Relaxed structures: Pnma ZrPtGe(100) on I41/amd YSi2(101)

2 cells of ZrPtGe(100) on 2 of YSi2(101), with [010] along [010]; the film is strained by −0.6% and −1.6% in the plane and +1.2% along its normal. The learned potential PET-MAD placed the film on the substrate, for up to three pairs of terminations. DFT then relaxed up to 6 Å on each side of the interface, with the rest of the substrate held and the rest of the film rigid, and the same atoms of each slab alone.

The interface (16 Ge, 16 Pt, 32 Si, 16 Y and 16 Zr atoms), relaxed in r2SCAN+rVV10:
96
Lattice="3.9527 0 0 0 15.1191 0 0 0 43.2" pbc="T T F"
Si 3.952 1.361 7.56
Si 1.975 8.92 7.56
Y 1.974 3.437 8.265
Y 3.95 10.996 8.265
Y 3.951 7.306 9.135
Y 1.975 14.866 9.135
Si 3.951 1.951 9.798
Si 1.975 9.51 9.798
Si 0 4.281 10.331
Si 1.976 11.841 10.331
Si 1.977 5.503 10.61
Si 0.001 13.062 10.61
Si 0 0.205 11.336
Si 1.977 7.764 11.336
Y 1.975 2.624 11.981
Y 3.951 10.184 11.981
Y 0 6.105 12.894
Y 1.976 13.665 12.894
Si 0 0.91 13.535
Si 1.976 8.47 13.535
Si 0 3.223 14.161
Si 1.976 10.783 14.161
Si 1.976 4.432 14.489
Si 0 11.991 14.489
Si 1.976 6.745 15.115
Si 0 14.304 15.115
Y 1.976 1.55 15.756
Y 0 9.11 15.756
Y 0 5.072 16.709
Y 1.976 12.631 16.709
Si 1.977 7.349 17.336
Si 0 14.953 17.421
Si 1.977 9.739 17.89
Si 0.001 2.118 17.969
Si 1.977 3.422 18.182
Si 0.001 11.02 18.413
Si 1.977 5.678 19.088
Si 0.001 13.331 19.128
Y 0.001 8.007 19.326
Y 1.977 0.598 19.858
Y 0.001 3.833 20.261
Y 1.977 11.569 20.648
Si 1.977 8.52 21.24
Si 0.001 13.731 21.485
Si 1.978 5.307 21.808
Si 0.001 1.376 22.118
Si 1.977 2.92 22.113
Si 0.001 9.459 22.263
Zr 1.978 14.625 23.23
Zr 0.001 4.319 23.591
Zr 1.978 7.331 23.551
Zr 0.002 11.899 23.629
Pt 0.002 1.422 24.579
Pt 0.002 9.026 24.654
Ge 1.978 2.818 25.106
Ge 1.978 10.441 25.112
Ge 0.002 14.164 25.224
Ge 0.002 6.551 25.285
Pt 1.978 5.185 25.945
Pt 1.978 12.794 25.893
Zr 1.978 0.519 26.718
Zr 1.978 8.092 26.772
Zr 0.002 3.273 27.055
Zr 0.002 10.848 27.081
Pt 0.002 6.145 27.879
Pt 0.002 13.698 27.857
Ge 0.001 0.976 28.616
Ge 1.979 4.761 28.558
Ge 0.001 8.546 28.64
Ge 1.979 12.336 28.556
Pt 1.977 2.383 29.296
Pt 1.977 9.942 29.296
Zr 1.978 7.074 30.09
Zr 1.978 14.633 30.09
Zr 0.003 4.292 30.444
Zr 0.003 11.852 30.444
Pt 0 1.416 31.231
Pt 0 8.976 31.231
Ge 1.976 2.786 31.914
Ge 1.976 10.346 31.914
Ge 0.005 6.599 31.952
Ge 0.005 14.158 31.952
Pt 1.982 5.179 32.637
Pt 1.982 12.738 32.637
Zr 1.978 0.467 33.547
Zr 1.978 8.026 33.547
Zr 0.003 3.349 33.875
Zr 0.003 10.909 33.875
Pt 0.003 6.163 34.439
Pt 0.003 13.722 34.439
Ge 1.981 4.907 35.393
Ge 1.981 12.467 35.393
Pt 1.98 2.351 35.581
Pt 1.98 9.91 35.581
Ge 0.003 0.81 35.681
Ge 0.003 8.369 35.681

The strained slab of Pnma ZrPtGe(100) alone (16 Ge, 16 Pt and 16 Zr atoms), relaxed in r2SCAN+rVV10:
48
Lattice="3.9527 0 0 0 15.1191 0 0 0 25.6" pbc="T T F"
Zr 1.979 7.362 6.71
Zr 1.979 14.921 6.71
Zr 0.003 4.288 6.94
Zr 0.003 11.848 6.94
Pt 0.003 1.446 7.638
Pt 0.003 9.006 7.638
Ge 1.979 2.843 8.189
Ge 1.979 10.403 8.189
Ge 0.003 6.581 8.422
Ge 0.003 14.141 8.422
Pt 1.98 5.212 9.118
Pt 1.98 12.771 9.118
Zr 1.98 0.544 9.902
Zr 1.98 8.103 9.902
Zr 0.003 3.293 10.215
Zr 0.003 10.853 10.215
Pt 0.004 6.176 11.028
Pt 0.004 13.736 11.028
Ge 1.981 4.789 11.713
Ge 1.981 12.349 11.713
Ge 0.003 1.01 11.786
Ge 0.003 8.569 11.786
Pt 1.979 2.405 12.454
Pt 1.979 9.965 12.454
Zr 1.98 7.097 13.248
Zr 1.98 14.656 13.248
Zr 0.005 4.315 13.602
Zr 0.005 11.874 13.602
Pt 0.002 1.439 14.389
Pt 0.002 8.998 14.389
Ge 1.978 2.809 15.072
Ge 0.007 6.621 15.11
Ge 1.978 10.368 15.072
Ge 0.007 14.181 15.11
Pt 1.984 5.201 15.795
Pt 1.984 12.761 15.795
Zr 1.981 0.489 16.705
Zr 1.981 8.049 16.705
Zr 0.005 3.372 17.033
Zr 0.005 10.931 17.033
Pt 0.005 6.185 17.596
Pt 0.005 13.745 17.596
Ge 1.983 4.93 18.55
Ge 1.983 12.49 18.55
Pt 1.982 2.373 18.738
Pt 1.982 9.933 18.738
Ge 0.004 0.832 18.838
Ge 0.004 8.392 18.838

The interface (16 Ge, 16 Pt, 32 Si, 16 Y and 16 Zr atoms), relaxed in r2SCAN+rVV10:
96
Lattice="3.9527 0 0 0 15.1191 0 0 0 40.96" pbc="T T F"
Y 3.949 7.302 6.675
Y 1.973 14.862 6.675
Si 3.946 1.853 6.927
Si 1.97 9.413 6.927
Si 0 4.227 7.399
Si 1.977 11.787 7.399
Si 1.978 5.453 7.888
Si 0.001 13.013 7.888
Si 3.952 0.242 8.67
Si 1.976 7.802 8.67
Y 1.974 2.624 9.194
Y 3.951 10.183 9.194
Y 3.952 6.079 10.202
Y 1.976 13.639 10.202
Si 0.002 0.936 10.864
Si 1.978 8.496 10.864
Si 0 3.223 11.443
Si 1.976 10.783 11.443
Si 1.976 4.432 11.771
Si 0 11.991 11.771
Si 1.976 6.745 12.397
Si 0 14.304 12.397
Y 1.976 1.55 13.038
Y 0 9.11 13.038
Y 0 5.072 13.991
Y 1.976 12.631 13.991
Si 1.976 7.436 14.632
Si 0 14.996 14.632
Si 0 2.19 15.258
Si 1.976 9.75 15.258
Si 0 10.907 15.575
Si 1.977 3.451 15.705
Si 0 13.21 16.076
Si 1.977 5.751 16.282
Y 1.977 0.469 16.686
Y 0.001 8.08 16.848
Y 1.977 11.623 17.65
Y 0.002 4.137 17.985
Si 0.001 14.126 18.193
Si 1.979 6.555 18.489
Si 1.982 8.975 19.327
Si 0 12.287 19.648
Si 1.98 2.659 19.906
Y 1.978 14.281 20.247
Si 1.98 5.051 20.384
Y 0.004 7.083 20.537
Si 0.006 10.012 20.454
Si 0.004 1.395 20.569
Zr 0.004 3.885 21.843
Zr 1.982 9.151 22.268
Zr 0.005 12.063 22.252
Zr 1.981 1.427 22.518
Pt 1.981 6.103 22.74
Pt 1.981 13.721 23.23
Ge 0.005 7.476 23.558
Ge 1.981 3.821 23.878
Ge 0.005 15.03 23.87
Ge 1.982 11.283 23.969
Pt 0.005 2.355 24.566
Pt 0.005 9.849 24.577
Zr 0.005 5.233 25.285
Zr 0.005 12.74 25.458
Zr 1.982 7.956 25.585
Zr 1.982 0.41 25.773
Pt 1.982 3.295 26.498
Pt 1.982 10.806 26.536
Ge 0.006 1.911 27.203
Ge 1.981 5.689 27.213
Ge 0.006 9.418 27.176
Ge 1.981 13.215 27.292
Pt 0.004 7.062 27.931
Pt 0.004 14.622 27.931
Zr 0.005 4.194 28.726
Zr 0.005 11.753 28.726
Zr 1.983 1.412 29.079
Zr 1.983 8.971 29.079
Pt 1.98 6.096 29.867
Pt 1.98 13.655 29.867
Ge 0.003 7.465 30.549
Ge 0.003 15.025 30.549
Ge 1.985 3.718 30.587
Ge 1.985 11.278 30.587
Pt 0.01 2.298 31.273
Pt 0.01 9.858 31.273
Zr 0.006 5.146 32.182
Zr 0.006 12.705 32.182
Zr 1.983 0.469 32.511
Zr 1.983 8.028 32.511
Pt 1.983 3.282 33.074
Pt 1.983 10.842 33.074
Ge 0.008 2.027 34.028
Ge 0.008 9.587 34.028
Pt 0.008 7.03 34.216
Pt 0.008 14.589 34.216
Ge 1.982 5.489 34.316
Ge 1.982 13.049 34.316

The interface (16 Ge, 16 Pt, 32 Si, 16 Y and 16 Zr atoms), relaxed in r2SCAN+rVV10:
96
Lattice="3.9527 0 0 0 15.1191 0 0 0 40.96" pbc="T T F"
Y 3.949 7.302 6.615
Y 1.973 14.862 6.615
Si 3.946 1.853 6.867
Si 1.97 9.413 6.867
Si 0 4.227 7.339
Si 1.977 11.787 7.339
Si 1.978 5.453 7.829
Si 0.001 13.013 7.829
Si 3.952 0.242 8.61
Si 1.976 7.802 8.61
Y 1.974 2.624 9.134
Y 3.951 10.183 9.134
Y 3.952 6.079 10.142
Y 1.976 13.639 10.142
Si 0.002 0.936 10.804
Si 1.978 8.496 10.804
Si 0 3.223 11.384
Si 1.976 10.783 11.384
Si 1.976 4.432 11.711
Si 0 11.991 11.711
Si 1.976 6.745 12.338
Si 0 14.304 12.338
Y 1.976 1.55 12.978
Y 0 9.11 12.978
Y 0 5.072 13.932
Y 1.976 12.631 13.932
Si 1.976 7.436 14.572
Si 0 14.996 14.572
Si 0 2.19 15.199
Si 1.976 9.75 15.199
Si 1.974 3.442 15.539
Si 0.003 11.002 15.541
Si 1.871 5.75 16.187
Si 0.104 13.31 16.188
Y 2.18 0.562 16.812
Y 3.75 8.119 16.811
Y 3.866 4.039 17.696
Y 2.063 11.598 17.698
Si 1.626 6.313 18.46
Si 0.356 13.873 18.461
Si 0.424 1.066 19.028
Si 1.553 8.626 19.028
Si 2.422 2.36 19.442
Si 3.508 9.917 19.441
Si 1.51 4.666 20.088
Si 0.447 12.223 20.089
Y 3.315 6.99 20.699
Y 2.611 14.551 20.698
Zr 0.66 2.367 21.425
Zr 1.317 9.928 21.423
Pt 1.001 5.195 22.363
Pt 0.973 12.754 22.363
Ge 0.856 0.057 22.916
Ge 1.118 7.617 22.916
Ge 2.927 3.847 22.99
Ge 3.001 11.407 22.991
Pt 2.854 1.421 23.648
Pt 3.074 8.981 23.647
Zr 3.011 6.165 24.48
Zr 2.917 13.724 24.48
Zr 0.961 3.359 24.85
Zr 1.014 10.918 24.85
Pt 0.949 0.513 25.61
Pt 1.027 8.073 25.61
Ge 2.939 1.881 26.316
Ge 2.99 9.441 26.316
Ge 1.002 5.676 26.367
Ge 0.971 13.236 26.367
Pt 2.962 4.278 27.053
Pt 2.962 11.838 27.053
Zr 2.964 7.147 27.847
Zr 2.964 14.706 27.847
Zr 0.989 2.369 28.201
Zr 0.989 9.929 28.201
Pt 0.986 5.241 28.994
Pt 0.986 12.8 28.994
Ge 0.99 0.071 29.722
Ge 2.962 3.86 29.667
Ge 0.99 7.63 29.722
Ge 2.962 11.42 29.667
Pt 2.967 1.459 30.402
Pt 2.967 9.018 30.402
Zr 2.963 6.187 31.247
Zr 2.963 13.746 31.247
Zr 0.987 3.33 31.605
Zr 0.987 10.89 31.605
Pt 0.99 0.554 32.279
Pt 0.99 8.113 32.279
Ge 2.965 1.914 33.234
Ge 2.965 9.474 33.234
Pt 2.962 4.312 33.344
Pt 2.962 11.871 33.344
Ge 0.984 5.75 33.443
Ge 0.984 13.31 33.443
Zr 2.962 7.172 34.392
Zr 2.962 14.731 34.392

The strained slab of Pnma ZrPtGe(100) alone (16 Ge, 16 Pt and 16 Zr atoms), relaxed in r2SCAN+rVV10:
48
Lattice="3.9527 0 0 0 15.1191 0 0 0 25.92" pbc="T T F"
Zr 0.988 2.41 6.649
Zr 0.988 9.969 6.649
Ge 2.964 3.857 7.542
Ge 2.964 11.416 7.542
Pt 0.988 5.242 7.691
Pt 0.988 12.802 7.691
Ge 0.987 0.08 7.817
Ge 0.987 7.64 7.817
Pt 2.964 1.468 8.632
Pt 2.964 9.027 8.632
Zr 2.964 6.231 9.407
Zr 2.964 13.791 9.407
Zr 0.988 3.36 9.755
Zr 0.988 10.92 9.755
Pt 0.988 0.54 10.56
Pt 0.988 8.1 10.56
Ge 2.965 1.911 11.266
Ge 0.987 5.688 11.316
Ge 2.965 9.471 11.266
Ge 0.987 13.247 11.316
Pt 2.962 4.305 11.989
Pt 2.962 11.864 11.989
Zr 2.964 7.173 12.784
Zr 2.964 14.733 12.784
Zr 0.989 2.395 13.137
Zr 0.989 9.955 13.137
Pt 0.986 5.267 13.931
Pt 0.986 12.826 13.931
Ge 2.962 3.887 14.603
Ge 2.962 11.446 14.603
Ge 0.99 0.097 14.658
Ge 0.99 7.656 14.658
Pt 2.967 1.485 15.339
Pt 2.967 9.044 15.339
Zr 2.963 6.213 16.183
Zr 2.963 13.773 16.183
Zr 0.987 3.357 16.541
Zr 0.987 10.916 16.541
Pt 0.99 0.58 17.216
Pt 0.99 8.139 17.216
Ge 2.965 1.94 18.17
Ge 2.965 9.5 18.17
Pt 2.962 4.338 18.28
Pt 2.962 11.898 18.28
Ge 0.984 5.776 18.38
Ge 0.984 13.336 18.38
Zr 2.962 7.198 19.329
Zr 2.962 14.757 19.329
